Relaxed structures: Pnma SrZrO3(010) on P-4m2 AlInP2(100) [zincblende (110)]

2 cells of SrZrO3(010) on 3 of AlInP2(100), with [001] along [001]; the film is strained by +3.0% and −1.6% in the plane and −0.2% along its normal. The learned potential PET-MAD placed the film on the substrate, for up to three pairs of terminations. DFT then relaxed up to 6 Å on each side of the interface, with the rest of the substrate held and the rest of the film rigid, and the same atoms of each slab alone.

The interface (15 Al, 15 In, 60 O, 30 P, 20 Sr and 20 Zr atoms), relaxed in r2SCAN+rVV10:
160
Lattice="0 5.688 0 -11.9988 0 0 0 0 51.84" pbc="T T F"
P -10.004 3.938 6.507
P -6.004 3.938 6.507
P -2.005 3.938 6.507
In -8.005 5.266 7.09
In -4.005 5.266 7.09
In -0.006 5.266 7.09
P -8 1.528 8.645
P -4 1.528 8.645
P 0 1.528 8.645
Al -9.998 2.82 8.596
Al -5.999 2.82 8.596
Al -1.999 2.82 8.596
P -9.998 4.105 10.638
P -5.998 4.105 10.638
P -1.999 4.105 10.638
In -11.997 5.67 10.686
In -7.997 5.67 10.686
In -3.997 5.67 10.686
P -7.999 1.55 12.654
P -4 1.55 12.654
P 0 1.55 12.654
Al -9.999 2.844 12.654
Al -5.999 2.844 12.654
Al -2 2.844 12.654
In -7.999 0 14.653
In -4 0 14.653
In 0 0 14.653
P -9.999 4.138 14.653
P -5.999 4.138 14.653
P -2 4.138 14.653
P -7.999 1.55 16.653
P -4 1.55 16.653
P 0 1.55 16.653
Al -9.999 2.844 16.653
Al -5.999 2.844 16.653
Al -2 2.844 16.653
In -7.999 0 18.653
In -4 0 18.653
In 0 0 18.653
P -9.999 4.138 18.653
P -5.999 4.138 18.653
P -2 4.138 18.653
P -7.982 1.592 20.598
Al -10.014 2.817 20.623
Al -5.963 2.851 20.648
P -3.997 1.521 20.701
P -0.022 1.544 20.655
Al -2.023 2.865 20.691
In -8.007 0.01 22.524
P -9.949 4.119 22.591
P -6.012 4.162 22.641
In -11.971 5.614 22.609
P -2.032 4.175 22.721
In -4.026 0.071 22.808
P -11.882 1.536 24.521
Al -9.848 2.814 24.553
Al -6.347 2.867 24.572
P -8.066 1.249 24.674
Al -1.837 2.849 24.713
P -4.007 1.661 24.809
O -9.84 3.55 26.237
O -6.729 3.638 26.196
O -1.411 3.677 26.241
Zr -8.216 5.102 26.855
Zr -11.328 2.037 26.992
Zr -5.191 2.182 27.192
Zr -2.472 5.173 27.152
O -9.876 0.755 27.41
O -3.982 3.77 27.403
O -6.783 0.687 27.474
O -0.882 0.808 27.518
O -3.844 0.88 27.899
O -8.404 4.602 28.891
Sr -8.276 2.108 28.983
O -11.48 2.72 28.966
Sr -2.198 2.259 29.101
O -5.808 2.658 29.096
O -2.07 4.689 29.07
Sr -11.32 5.145 29.083
Sr -5.364 5.066 29.114
O -9.727 0.987 30.715
O -6.744 0.608 30.829
O -0.7 0.669 30.837
O -3.718 1.015 30.798
Zr -8.418 5.061 31.049
Zr -5.446 2.224 31.078
Zr -11.41 2.252 31.073
Zr -2.408 5.111 31.075
O -4.092 3.854 31.283
O -1.076 3.48 31.436
O -10.095 3.864 31.377
O -7.108 3.48 31.457
O -11.264 1.821 33.108
O -5.265 1.821 33.108
Sr -8.64 2.297 33.108
Sr -2.64 2.297 33.108
Sr -11.641 5.037 33.107
Sr -5.641 5.037 33.107
O -8.283 5.502 33.107
O -2.284 5.502 33.107
O -7.129 3.443 34.834
O -1.129 3.443 34.834
O -10.129 3.887 34.846
O -4.129 3.887 34.846
Zr -11.41 2.244 35.155
Zr -5.411 2.244 35.155
Zr -8.408 5.089 35.155
Zr -2.409 5.089 35.155
O -6.689 0.6 35.462
O -0.69 0.6 35.462
O -9.691 1.044 35.476
O -3.691 1.044 35.476
Sr -8.178 2.191 37.202
Sr -2.179 2.191 37.202
O -11.555 2.667 37.202
O -5.556 2.667 37.202
O -8.531 4.675 37.201
O -2.532 4.675 37.201
Sr -11.175 5.137 37.201
Sr -5.175 5.137 37.201
O -6.688 0.599 38.941
O -0.688 0.599 38.941
O -9.69 1.044 38.929
O -3.691 1.044 38.929
Zr -11.409 2.243 39.249
Zr -5.409 2.243 39.249
Zr -8.409 5.088 39.248
Zr -2.41 5.088 39.248
O -7.127 3.444 39.57
O -1.127 3.444 39.57
O -10.128 3.887 39.558
O -4.128 3.887 39.558
O -11.263 1.83 41.28
O -5.264 1.83 41.28
Sr -8.655 2.289 41.268
Sr -2.655 2.289 41.268
Sr -11.655 5.045 41.264
Sr -5.655 5.045 41.264
O -8.269 5.503 41.28
O -2.27 5.503 41.28
O -7.191 3.387 43.052
O -1.192 3.387 43.052
O -10.19 3.945 43.052
O -4.191 3.945 43.052
Zr -11.38 2.235 43.37
Zr -5.38 2.235 43.37
Zr -8.379 5.099 43.369
Zr -2.379 5.099 43.369
O -6.633 0.543 43.637
O -0.633 0.543 43.637
O -9.635 1.1 43.644
O -3.635 1.1 43.644
Sr -8.087 2.324 45.211
Sr -2.087 2.324 45.211
Sr -11.086 5.01 45.205
Sr -5.087 5.01 45.205
O -11.612 2.637 45.356
O -5.613 2.637 45.356
O -8.612 4.698 45.357
O -2.613 4.698 45.357

The strained slab of Pnma SrZrO3(010) alone (60 O, 20 Sr and 20 Zr atoms), relaxed in r2SCAN+rVV10:
100
Lattice="0 5.688 0 -11.9988 0 0 0 0 32" pbc="T T F"
O -7.01 3.552 6.713
O -1.01 3.552 6.713
O -10.009 3.779 6.718
O -4.01 3.779 6.718
Zr -11.37 2.313 6.998
Zr -5.37 2.313 6.998
Zr -8.369 5.019 6.998
Zr -2.369 5.019 6.998
O -6.832 0.743 7.228
O -0.832 0.743 7.228
O -9.832 0.901 7.228
O -3.832 0.901 7.228
Sr -8.25 2.163 8.829
Sr -2.25 2.163 8.829
Sr -11.249 5.169 8.831
Sr -5.249 5.169 8.831
O -11.482 2.652 8.944
O -5.483 2.652 8.944
O -8.477 4.679 8.943
O -2.478 4.679 8.943
O -6.699 0.619 10.667
O -0.7 0.619 10.667
O -9.699 1.026 10.659
O -3.7 1.026 10.659
Zr -11.42 2.239 11.003
Zr -5.42 2.239 11.003
Zr -8.422 5.095 11.002
Zr -2.422 5.095 11.002
O -7.095 3.47 11.326
O -1.095 3.47 11.326
O -10.096 3.864 11.322
O -4.097 3.864 11.322
O -11.259 1.823 13.027
O -5.259 1.823 13.027
Sr -8.634 2.299 13.026
Sr -2.635 2.299 13.026
Sr -11.635 5.04 13.025
Sr -5.636 5.04 13.025
O -8.278 5.504 13.026
O -2.278 5.504 13.026
O -7.123 3.446 14.752
O -1.124 3.446 14.752
O -10.123 3.89 14.765
O -4.124 3.89 14.765
Zr -11.405 2.247 15.074
Zr -5.405 2.247 15.074
Zr -8.402 5.091 15.073
Zr -2.403 5.091 15.073
O -6.684 0.603 15.381
O -0.685 0.603 15.381
O -9.685 1.047 15.394
O -3.686 1.047 15.394
Sr -8.173 2.193 17.121
Sr -2.174 2.193 17.121
O -11.55 2.669 17.121
O -5.551 2.669 17.121
O -8.526 4.677 17.12
O -2.527 4.677 17.12
Sr -11.169 5.14 17.12
Sr -5.17 5.14 17.12
O -9.685 1.046 18.848
O -3.685 1.046 18.848
O -6.682 0.602 18.86
O -0.683 0.602 18.86
Zr -11.403 2.245 19.168
Zr -5.404 2.245 19.168
Zr -8.404 5.091 19.167
Zr -2.405 5.091 19.167
O -7.121 3.447 19.489
O -1.122 3.447 19.489
O -10.122 3.889 19.477
O -4.123 3.889 19.477
O -11.258 1.832 21.199
O -5.258 1.832 21.199
Sr -8.649 2.291 21.187
Sr -2.65 2.291 21.187
Sr -11.649 5.048 21.182
Sr -5.65 5.048 21.182
O -8.264 5.506 21.199
O -2.264 5.506 21.199
O -7.186 3.389 22.97
O -1.186 3.389 22.97
O -10.185 3.948 22.971
O -4.186 3.948 22.971
Zr -11.374 2.238 23.288
Zr -5.375 2.238 23.288
Zr -8.373 5.101 23.288
Zr -2.374 5.101 23.288
O -6.627 0.545 23.556
O -0.628 0.545 23.556
O -9.63 1.103 23.563
O -3.63 1.103 23.563
Sr -8.081 2.327 25.129
Sr -2.082 2.327 25.129
Sr -11.081 5.013 25.124
Sr -5.082 5.013 25.124
O -11.607 2.639 25.275
O -5.607 2.639 25.275
O -8.607 4.7 25.276
O -2.607 4.7 25.276

The interface (15 Al, 15 In, 60 O, 30 P, 20 Sr and 20 Zr atoms), relaxed in r2SCAN+rVV10:
160
Lattice="0 5.688 0 -11.9988 0 0 0 0 53.76" pbc="T T F"
P -8.002 1.447 7.36
P -4.002 1.447 7.36
P -0.003 1.447 7.36
Al -10.001 2.474 8.034
Al -6.002 2.474 8.034
Al -2.002 2.474 8.034
In -11.997 0.021 9.485
In -7.998 0.021 9.485
In -3.998 0.021 9.485
P -9.999 4.163 9.652
P -5.999 4.163 9.652
P -2 4.163 9.652
P -7.998 1.526 11.572
P -3.999 1.526 11.572
P 0.001 1.526 11.572
Al -9.998 2.829 11.629
Al -5.998 2.829 11.629
Al -1.999 2.829 11.629
In -7.999 0 13.601
In -4 0 13.601
In 0 0 13.601
P -9.999 4.138 13.601
P -5.999 4.138 13.601
P -2 4.138 13.601
P -7.999 1.55 15.601
P -4 1.55 15.601
P 0 1.55 15.601
Al -9.999 2.844 15.601
Al -5.999 2.844 15.601
Al -2 2.844 15.601
In -7.999 0 17.6
In -4 0 17.6
In 0 0 17.6
P -9.999 4.138 17.6
P -5.999 4.138 17.6
P -2 4.138 17.6
P -7.999 1.55 19.6
P -4 1.55 19.6
P 0 1.55 19.6
Al -9.999 2.844 19.6
Al -5.999 2.844 19.6
Al -2 2.844 19.6
P -1.981 4.178 21.538
In -11.95 0 21.593
P -9.973 4.121 21.625
P -6.035 4.14 21.582
In -4.022 5.652 21.565
In -8.016 0.058 21.678
P -3.976 1.544 23.53
Al -2.01 2.854 23.482
P 0 1.594 23.575
Al -5.971 2.84 23.57
Al -10.001 2.916 23.701
P -7.998 1.591 23.753
In -3.837 5.598 25.409
In -0.247 5.604 25.39
P -5.86 4.063 25.529
P -2.033 3.861 25.562
In -7.876 5.53 25.636
P -10.047 4.197 25.686
O -0.789 0.648 27.477
O -3.855 0.69 27.508
O -7.104 0.594 27.593
Zr -2.219 2.136 27.975
Zr -5.327 4.887 28.069
O -9.925 0.833 28.191
Zr -8.342 2.161 28.201
Zr -11.187 4.941 28.206
O -3.802 3.57 28.437
O -0.734 3.451 28.5
O -6.784 3.49 28.584
O -9.735 3.637 28.788
O -2.379 1.676 29.981
Sr -2.199 4.873 30
O -5.417 5.442 30.038
O -8.183 1.705 30.128
Sr -11.219 2.143 30.098
Sr -5.174 2.202 30.081
Sr -8.126 4.949 30.125
O -11.623 5.405 30.125
O -0.644 3.332 31.85
O -9.64 3.748 31.831
O -3.639 3.737 31.772
O -6.619 3.375 31.856
Zr -8.338 2.145 32.143
Zr -2.339 2.118 32.108
Zr -11.364 4.96 32.138
Zr -5.337 4.98 32.13
O -10.027 0.901 32.394
O -4.025 0.912 32.432
O -7.013 0.511 32.482
O -1.04 0.512 32.49
Sr -11.566 2.082 34.162
Sr -5.566 2.082 34.162
O -8.208 2.547 34.163
O -2.208 2.547 34.163
O -11.189 4.554 34.164
O -5.19 4.554 34.164
Sr -8.565 5.029 34.163
Sr -2.565 5.029 34.163
O -7.054 0.488 35.889
O -1.054 0.488 35.889
O -10.054 0.932 35.901
O -4.054 0.932 35.901
Zr -8.333 2.134 36.21
Zr -2.333 2.134 36.21
Zr -11.335 4.977 36.21
Zr -5.336 4.977 36.21
O -6.615 3.333 36.518
O -0.615 3.333 36.518
O -9.616 3.777 36.531
O -3.616 3.777 36.531
O -8.457 1.72 38.257
O -2.457 1.72 38.257
Sr -11.1 2.182 38.256
Sr -5.1 2.182 38.256
Sr -8.103 4.924 38.257
Sr -2.104 4.924 38.257
O -11.48 5.4 38.257
O -5.481 5.4 38.257
O -6.613 3.332 39.996
O -0.613 3.332 39.996
O -9.615 3.776 39.984
O -3.616 3.776 39.984
Zr -8.334 2.133 40.303
Zr -2.335 2.133 40.303
Zr -11.334 4.976 40.304
Zr -5.334 4.976 40.304
O -7.052 0.489 40.625
O -1.052 0.489 40.625
O -10.053 0.931 40.613
O -4.053 0.931 40.613
Sr -11.58 2.09 42.319
Sr -5.58 2.09 42.319
O -8.194 2.548 42.336
O -2.195 2.548 42.336
O -11.188 4.563 42.335
O -5.189 4.563 42.335
Sr -8.58 5.021 42.323
Sr -2.58 5.021 42.323
O -7.116 0.432 44.107
O -1.117 0.432 44.107
O -10.115 0.99 44.107
O -4.116 0.99 44.107
Zr -8.303 2.143 44.425
Zr -2.304 2.143 44.425
Zr -11.305 4.968 44.425
Zr -5.305 4.968 44.425
O -6.558 3.276 44.692
O -0.558 3.276 44.692
O -9.56 3.833 44.7
O -3.561 3.833 44.7
Sr -11.012 2.055 46.26
Sr -5.012 2.055 46.26
Sr -8.012 5.057 46.266
Sr -2.012 5.057 46.266
O -8.537 1.743 46.412
O -2.538 1.743 46.412
O -11.537 5.37 46.411
O -5.537 5.37 46.411

The interface (15 Al, 15 In, 60 O, 30 P, 20 Sr and 20 Zr atoms), relaxed in r2SCAN+rVV10:
160
Lattice="0 5.688 0 -11.9988 0 0 0 0 53.76" pbc="T T F"
P -10.004 3.938 7.225
P -6.004 3.938 7.225
P -2.005 3.938 7.225
In -8.005 5.266 7.808
In -4.005 5.266 7.808
In -0.006 5.266 7.808
Al -9.998 2.82 9.314
Al -5.999 2.82 9.314
Al -1.999 2.82 9.314
P -8 1.528 9.363
P -4 1.528 9.363
P 0 1.528 9.363
P -9.998 4.105 11.356
P -5.998 4.105 11.356
P -1.999 4.105 11.356
In -11.997 5.67 11.404
In -7.997 5.67 11.404
In -3.997 5.67 11.404
P -7.999 1.55 13.372
P -4 1.55 13.372
P 0 1.55 13.372
Al -9.999 2.844 13.372
Al -5.999 2.844 13.372
Al -2 2.844 13.372
In -7.999 0 15.372
In -4 0 15.372
In 0 0 15.372
P -9.999 4.138 15.372
P -5.999 4.138 15.372
P -2 4.138 15.372
P -7.999 1.55 17.371
P -4 1.55 17.371
P 0 1.55 17.371
Al -9.999 2.844 17.371
Al -5.999 2.844 17.371
Al -2 2.844 17.371
In -7.999 0 19.371
In -4 0 19.371
In 0 0 19.371
P -9.999 4.138 19.371
P -5.999 4.138 19.371
P -2 4.138 19.371
Al -10.034 2.809 21.305
Al -5.999 2.818 21.329
P -8.014 1.537 21.372
P -3.994 1.529 21.401
P -0.038 1.524 21.407
Al -2.013 2.879 21.441
P -10.073 4.191 23.224
P -6.007 4.171 23.285
In -8.035 5.656 23.383
In -3.959 0.001 23.454
In -0.114 0.024 23.487
P -2.026 4.08 23.557
Al -10.056 2.444 24.718
Al -6.039 2.464 24.857
P -4.074 1.446 25.512
P -8.074 1.458 25.464
P -11.977 1.496 25.564
Al -2.033 2.762 25.679
O -2.038 3.271 27.348
Sr -1.257 5.505 28.003
Sr -10.211 2.635 28.126
O -7.708 3.098 28.111
O -10.75 4.971 28.072
O -5.007 5.062 28.129
Sr -7.392 5.485 28.106
Sr -4.482 2.742 28.197
O -2.88 1.05 29.571
O -11.931 1.507 29.597
O -8.917 1.009 29.767
O -5.877 1.508 29.864
Zr -10.616 5.478 29.977
Zr -4.636 5.521 30.005
Zr -1.626 2.625 30.087
Zr -7.598 2.684 30.065
O -0.461 4.331 30.25
O -3.339 3.833 30.276
O -9.384 3.843 30.408
O -6.362 4.323 30.494
O -1.494 2.233 32.038
O -10.597 0.211 32.098
O -4.415 0.238 32.113
O -7.541 2.213 32.139
Sr -10.812 2.688 32.12
Sr -4.916 2.71 32.115
Sr -1.871 5.416 32.107
Sr -7.909 5.452 32.12
O -9.361 3.848 33.819
O -3.361 3.848 33.819
O -6.361 4.292 33.831
O -0.362 4.292 33.831
Zr -7.642 2.649 34.14
Zr -1.643 2.649 34.14
Zr -10.64 5.494 34.14
Zr -4.64 5.494 34.14
O -8.921 1.005 34.447
O -2.922 1.005 34.447
O -11.923 1.449 34.46
O -5.923 1.449 34.46
Sr -10.41 2.596 36.187
Sr -4.411 2.596 36.187
O -7.788 3.072 36.187
O -1.788 3.072 36.187
O -10.763 5.08 36.186
O -4.764 5.08 36.186
Sr -7.407 5.542 36.186
Sr -1.408 5.542 36.186
O -8.919 1.004 37.926
O -2.92 1.004 37.926
O -11.922 1.449 37.914
O -5.922 1.449 37.914
Zr -7.641 2.648 38.234
Zr -1.642 2.648 38.234
Zr -10.641 5.493 38.233
Zr -4.642 5.493 38.233
O -6.36 4.292 38.543
O -0.361 4.292 38.543
O -9.359 3.849 38.555
O -3.359 3.849 38.555
O -10.515 0.219 40.28
O -4.515 0.219 40.28
O -7.497 2.226 40.281
O -1.497 2.226 40.281
Sr -10.871 2.702 40.281
Sr -4.872 2.702 40.281
Sr -7.873 5.442 40.279
Sr -1.874 5.442 40.279
O -9.361 3.848 42.007
O -3.361 3.848 42.007
O -6.361 4.292 42.019
O -0.362 4.292 42.019
Zr -7.66 2.641 42.31
Zr -1.66 2.641 42.31
Zr -10.659 5.501 42.311
Zr -4.66 5.501 42.311
O -8.924 1.003 42.638
O -2.925 1.003 42.638
O -11.925 1.448 42.648
O -5.926 1.448 42.648
O -7.74 3.046 44.366
O -1.74 3.046 44.366
O -10.727 5.092 44.366
O -4.727 5.092 44.366
Sr -10.469 2.573 44.478
Sr -4.47 2.573 44.478
Sr -7.468 5.57 44.475
Sr -1.469 5.57 44.475
O -9.057 1.126 46.091
O -3.057 1.126 46.091
O -6.056 1.321 46.09
O -0.057 1.321 46.09
Zr -7.605 2.717 46.314
Zr -1.606 2.717 46.314
Zr -10.604 5.42 46.314
Zr -4.604 5.42 46.314
O -9.275 3.929 46.586
O -3.275 3.929 46.586
O -6.275 4.206 46.581
O -0.275 4.206 46.581

The strained slab of Pnma SrZrO3(010) alone (60 O, 20 Sr and 20 Zr atoms), relaxed in r2SCAN+rVV10:
100
Lattice="0 5.688 0 -11.9988 0 0 0 0 32" pbc="T T F"
O -7.877 3.045 6.724
O -1.877 3.045 6.724
O -10.875 5.114 6.723
O -4.876 5.114 6.723
Sr -10.354 2.738 6.878
Sr -4.354 2.738 6.878
Sr -7.353 5.422 6.88
Sr -1.354 5.422 6.88
O -8.894 0.953 8.443
O -2.895 0.953 8.443
O -11.895 1.518 8.44
O -5.895 1.518 8.44
Zr -7.643 2.647 8.711
Zr -1.644 2.647 8.711
Zr -10.643 5.513 8.711
Zr -4.643 5.513 8.711
O -9.456 3.802 9.024
O -3.456 3.802 9.024
O -6.456 4.357 9.024
O -0.457 4.357 9.024
O -10.547 0.226 10.791
O -4.547 0.226 10.791
O -7.539 2.245 10.792
O -1.54 2.245 10.792
Sr -10.922 2.705 10.815
Sr -4.923 2.705 10.815
Sr -7.922 5.455 10.816
Sr -1.922 5.455 10.816
O -9.396 3.856 12.51
O -3.397 3.856 12.51
O -6.397 4.3 12.522
O -0.398 4.3 12.522
Zr -7.678 2.658 12.831
Zr -1.679 2.658 12.831
Zr -10.676 5.502 12.831
Zr -4.676 5.502 12.831
O -8.957 1.014 13.138
O -2.958 1.014 13.138
O -11.959 1.457 13.152
O -5.959 1.457 13.152
Sr -10.446 2.604 14.878
Sr -4.447 2.604 14.878
O -7.824 3.08 14.878
O -1.824 3.08 14.878
O -10.799 5.088 14.877
O -4.8 5.088 14.877
Sr -7.443 5.551 14.877
Sr -1.444 5.551 14.877
O -8.955 1.012 16.617
O -2.956 1.012 16.617
O -11.958 1.457 16.605
O -5.958 1.457 16.605
Zr -7.677 2.656 16.925
Zr -1.678 2.656 16.925
Zr -10.677 5.502 16.924
Zr -4.678 5.502 16.924
O -9.395 3.857 17.246
O -3.395 3.857 17.246
O -6.396 4.3 17.234
O -0.397 4.3 17.234
O -10.551 0.227 18.971
O -4.551 0.227 18.971
O -7.533 2.234 18.972
O -1.533 2.234 18.972
Sr -10.907 2.71 18.972
Sr -4.908 2.71 18.972
Sr -7.909 5.451 18.971
Sr -1.91 5.451 18.971
O -9.396 3.856 20.698
O -3.397 3.856 20.698
O -6.397 4.3 20.71
O -0.398 4.3 20.71
Zr -7.696 2.649 21.001
Zr -1.696 2.649 21.001
Zr -10.695 5.509 21.002
Zr -4.696 5.509 21.002
O -8.96 1.011 21.329
O -2.96 1.011 21.329
O -11.961 1.456 21.339
O -5.962 1.456 21.339
O -7.776 3.054 23.057
O -1.776 3.054 23.057
O -10.763 5.1 23.057
O -4.763 5.1 23.057
Sr -10.505 2.581 23.169
Sr -4.506 2.581 23.169
Sr -7.504 5.578 23.166
Sr -1.505 5.578 23.166
O -9.093 1.134 24.782
O -3.093 1.134 24.782
O -6.092 1.329 24.781
O -0.093 1.329 24.781
Zr -7.641 2.725 25.005
Zr -1.642 2.725 25.005
Zr -10.64 5.428 25.005
Zr -4.64 5.428 25.005
O -9.311 3.937 25.277
O -3.311 3.937 25.277
O -6.311 4.215 25.272
O -0.311 4.215 25.272
